Relaxed structures from a DFT study of the aqueous equilibrium [Cr(H2O)6]³⁺ + C2O4²⁻ ⇌ [Cr(C2O4)(H2O)4]⁺ + 2 H2O; ligand, in any protonation state: oxalate

They can include metastable forms and fragments. Learned potentials proposed many of the starting structures.

A dissolved species (2 C, 1 Cr, 8 H and 8 O atoms, charge +1, quartet), relaxed in B3LYP-D4 in a continuum of water:
19
pbc="F F F"
Cr 0.124 -0.144 0.244
O 0.864 0.501 -1.421
C 0.064 1.211 -2.156
O 0.342 1.707 -3.237
C -1.349 1.383 -1.515
O -1.453 0.785 -0.365
O -2.233 2.016 -2.067
O 0.76 1.516 1.206
O -0.524 -1.86 -0.598
O -0.691 -0.805 1.992
O 1.865 -1.045 0.782
H 1.812 -1.843 1.337
H -0.967 -0.128 2.634
H 0.105 2.225 1.328
H -1.176 -1.772 -1.316
H 0.164 -2.467 -0.925
H 2.521 -1.227 0.087
H 1.199 1.387 2.065
H -1.427 -1.438 1.924

A dissolved species (2 C, 1 Cr, 8 H and 8 O atoms, charge +1, quartet), relaxed in B3LYP-D4 in a continuum of water:
19
pbc="F F F"
Cr 0.091 -0.18 0.18
O 0.767 0.575 -1.463
C -0.077 1.294 -2.143
O 0.16 1.851 -3.202
C -1.476 1.387 -1.459
O -1.532 0.729 -0.342
O -2.392 2.022 -1.957
O 0.746 1.41 1.239
O -0.476 -1.848 -0.81
O -0.776 -0.945 1.851
O 1.855 -1.087 0.648
H 2.292 -0.814 1.474
H -0.218 -1.064 2.639
H 1.138 2.133 0.717
H -0.05 -2.008 -1.671
H -0.437 -2.688 -0.319
H 1.887 -2.059 0.623
H 0.103 1.824 1.842
H -1.603 -0.53 2.153

A dissolved species (2 C, 1 Cr, 8 H and 8 O atoms, charge +1, quartet), relaxed in B3LYP-D4 in a continuum of water:
19
pbc="F F F"
Cr 0.147 -0.16 0.054
O -1.683 0.084 0.634
C -2.364 0.982 -0.009
O -3.529 1.28 0.205
C -1.532 1.682 -1.128
O -0.316 1.227 -1.206
O -2.008 2.556 -1.833
O -0.433 -1.571 -1.271
O 0.478 -1.637 1.407
O 2.055 -0.343 -0.635
O 0.78 1.226 1.379
H 0.946 2.117 1.022
H 0.003 -2.439 -1.213
H -0.139 -1.702 2.156
H 2.779 -0.065 -0.047
H 1.375 -1.726 1.774
H 2.318 -1.199 -1.015
H -0.421 -1.314 -2.21
H 1.545 1.001 1.936

A dissolved species with 12 outer waters (2 C, 1 Cr, 32 H and 20 O atoms, charge +1, quartet), relaxed in B3LYP-D4 in a continuum of water:
55
pbc="F F F"
Cr -0.087 0.683 -0.365
O -1.429 0.802 1.066
C -2.339 1.705 0.925
O -3.255 1.927 1.71
C -2.185 2.529 -0.39
O -1.171 2.156 -1.108
O -2.97 3.42 -0.676
O -1.264 -0.612 -1.343
O 0.838 -0.827 0.525
O 1.299 0.555 -1.811
O 1.008 2.06 0.585
H 1.464 2.717 -0.02
H -1.089 -1.584 -1.193
H 1.055 -0.915 1.498
H 1.406 1.221 -2.549
H 1.394 -1.418 -0.033
H 1.516 -0.355 -2.106
H -1.319 -0.472 -2.335
H 1.663 1.745 1.273
O 2.627 1.233 2.526
H 2.23 0.384 2.825
H 3.516 1.001 2.216
O 1.727 -2.177 -1.629
H 2.458 -2.787 -1.809
H 0.916 -2.728 -1.536
O -1.146 2.548 -3.812
H -1.257 2.557 -2.832
H -1.739 3.229 -4.164
O -1.477 -1.161 2.987
H -1.452 -0.492 2.266
H -2.221 -0.84 3.543
O -1.461 -0.183 -3.953
H -1.378 0.797 -4.04
H -0.7 -0.545 -4.432
O 1.528 2.537 -3.523
H 0.593 2.661 -3.824
H 2.081 2.498 -4.318
O 2.05 3.819 -1.107
H 1.946 3.436 -2.008
H 3 3.98 -1.006
O -0.723 -3.193 -0.932
H -1.3 -3.84 -1.364
H -0.784 -3.37 0.05
O 1.256 -1.112 3.118
H 1.527 -2.058 3.141
H 0.288 -1.114 3.312
O -3.647 0.28 3.98
H -3.51 0.893 3.223
H -3.497 0.821 4.77
O -0.867 -3.584 1.727
H 0.033 -3.734 2.085
H -1.172 -2.762 2.175
O 1.735 -3.831 2.841
H 2.462 -4.076 2.246
H 1.824 -4.422 3.606
